Relaxed surfaces of MgPd8 (I4/mmm)

Miller indices refer to the conventional cell with roughly a = 8.4 Å, c = 3.9 Å. A slab's termination, or an adsorbate's site, needn't be the most stable one. Unless it was free, the lattice is the bulk crystal's, which may come from another functional.

A (301) slab (5 Mg and 40 Pd atoms), relaxed in r2SCAN:
45
Lattice="8.3233 0 0 4.1617 7.1712 0 0 0 23.3727" pbc="T T F"
Mg 4.162 0.824 7.145
Pd 1.389 0.826 7.2
Pd 6.934 0.826 7.2
Pd 2.781 3.227 7.176
Pd 5.542 3.227 7.176
Pd 8.323 3.235 7.199
Pd 4.162 5.608 7.192
Pd 6.942 5.611 7.17
Pd 9.705 5.611 7.17
Pd 2.783 1.62 9.413
Pd 5.54 1.62 9.413
Mg 4.162 4.005 9.388
Pd 5.544 6.39 9.442
Pd 8.323 6.397 9.418
Pd 11.103 6.39 9.442
Pd 8.323 1.612 9.472
Pd 6.926 4.001 9.457
Pd 9.72 4.001 9.457
Mg 0 0 11.686
Pd 2.767 0 11.686
Pd 5.556 0 11.686
Pd 4.162 2.398 11.657
Pd 6.946 2.385 11.704
Pd 9.701 2.385 11.704
Pd 2.784 4.786 11.668
Pd 5.539 4.786 11.668
Pd 8.323 4.773 11.715
Pd 1.382 0.781 13.931
Pd 6.941 0.781 13.931
Pd 2.765 3.17 13.916
Pd 5.559 3.17 13.916
Pd 4.162 5.559 13.901
Pd 4.162 0.774 13.955
Mg 8.323 3.166 13.984
Pd 6.945 5.551 13.96
Pd 9.702 5.551 13.96
Pd 2.78 1.56 16.203
Pd 5.543 1.56 16.203
Pd 8.323 1.564 16.18
Pd 4.162 3.936 16.174
Pd 6.943 3.945 16.196
Pd 9.704 3.945 16.196
Pd 5.551 6.345 16.173
Mg 8.323 6.348 16.228
Pd 11.096 6.345 16.173

A (110) slab (3 Mg and 24 Pd atoms), relaxed in r2SCAN:
27
Lattice="3.8934 0 0 1.9467 5.8855 0 0 0 30.0018" pbc="T T F"
Pd 0 0 7.189
Pd 1.947 1.942 7.202
Pd 3.893 3.943 7.202
Mg 1.947 0 9.107
Pd 3.893 1.951 9.122
Pd 1.947 3.934 9.122
Pd 0 0 11.07
Pd 1.947 1.953 11.071
Pd 3.893 3.933 11.071
Pd 3.893 1.955 13.045
Pd 1.947 3.931 13.045
Pd 1.947 0 13.051
Mg 0 0 15.001
Pd 1.947 1.953 15.001
Pd 3.893 3.932 15.001
Pd 1.947 0 16.951
Pd 3.893 1.955 16.957
Pd 1.947 3.931 16.957
Pd 0 0 18.931
Pd 1.947 1.953 18.931
Pd 3.893 3.933 18.931
Mg 1.947 0 20.895
Pd 3.893 1.951 20.88
Pd 1.947 3.934 20.88
Pd 0 0 22.813
Pd 1.947 1.942 22.799
Pd 3.893 3.943 22.799

A (211) slab (4 Mg and 32 Pd atoms), relaxed in r2SCAN:
36
Lattice="6.1991 0 0 -1.834 8.0859 0 0 0 24.197" pbc="T T F"
Pd 2.396 2.019 7.313
Pd 1.78 4.702 7.271
Pd 1.21 7.392 7.276
Mg -0.649 5.551 8.025
Pd 0.576 0.159 8.095
Pd -0.038 2.862 8.075
Pd 4.36 1.023 8.942
Pd 3.756 3.72 8.94
Pd 3.14 6.409 8.904
Pd 1.864 1.854 9.912
Pd 1.246 4.553 9.874
Pd 0.635 7.242 9.86
Mg 6.193 0.001 10.734
Pd 4.959 5.401 10.726
Pd 5.568 2.691 10.768
Pd 3.745 0.849 11.657
Pd 3.123 3.542 11.69
Pd 2.519 6.24 11.652
Pd 1.231 1.686 12.54
Pd 0.624 4.381 12.545
Pd 0.02 7.078 12.507
Pd 3.774 7.93 13.429
Mg 4.983 2.534 13.463
Pd 4.383 5.219 13.471
Pd 3.112 0.681 14.285
Pd 2.508 3.379 14.337
Pd 1.896 6.068 14.323
Pd 0.616 1.512 15.255
Pd 0.002 4.211 15.293
Pd -0.614 6.901 15.257
Pd 4.4 2.375 16.102
Pd 3.18 7.759 16.122
Mg 3.792 5.07 16.172
Pd 2.58 0.516 16.884
Pd 1.932 3.229 16.921
Pd 1.362 5.919 16.926

A (411) slab (6 Mg and 48 Pd atoms), relaxed in r2SCAN:
54
Lattice="8.2913 0 0 1.4354 9.0761 0 0 0 24.4715" pbc="T T F"
Pd 1.397 2.256 7.269
Pd 4.16 2.261 7.288
Pd 6.898 2.276 7.279
Pd 4.193 9.038 7.791
Pd 6.966 9.048 7.796
Mg 1.44 9.058 7.769
Pd 2.799 6.753 8.354
Pd 5.557 6.763 8.367
Pd 8.34 6.755 8.382
Pd 1.415 4.444 8.898
Pd 4.177 4.438 8.869
Pd 6.934 4.443 8.907
Pd 2.787 2.115 9.593
Mg 5.542 2.089 9.565
Pd 8.302 2.111 9.576
Pd 8.357 8.851 10.147
Pd 2.819 8.845 10.151
Pd 5.594 8.855 10.189
Pd 1.437 6.514 10.756
Pd 4.192 6.504 10.757
Pd 6.96 6.519 10.773
Mg 2.804 4.215 11.295
Pd 5.558 4.203 11.305
Pd 8.343 4.226 11.339
Pd 1.416 1.896 11.941
Pd 4.178 1.898 11.929
Pd 6.935 1.889 11.92
Pd 1.454 8.623 12.531
Pd 6.984 8.621 12.542
Pd 4.227 8.631 12.552
Pd 2.819 6.293 13.132
Pd 5.604 6.316 13.166
Mg 8.358 6.305 13.177
Pd 1.434 4.005 13.716
Pd 4.202 4.001 13.698
Pd 6.97 4.015 13.715
Pd 2.805 1.668 14.324
Pd 5.568 1.664 14.282
Pd 8.343 1.674 14.32
Pd 2.86 8.409 14.895
Mg 5.62 8.431 14.906
Pd 8.375 8.405 14.878
Pd 1.456 6.075 15.574
Pd 4.228 6.076 15.564
Pd 6.985 6.081 15.602
Pd 2.822 3.765 16.09
Pd 5.605 3.756 16.104
Pd 8.363 3.767 16.118
Mg 1.431 1.461 16.702
Pd 4.196 1.472 16.675
Pd 6.969 1.482 16.68
Pd 4.264 8.243 17.193
Pd 1.474 8.263 17.203
Pd 7.002 8.259 17.183
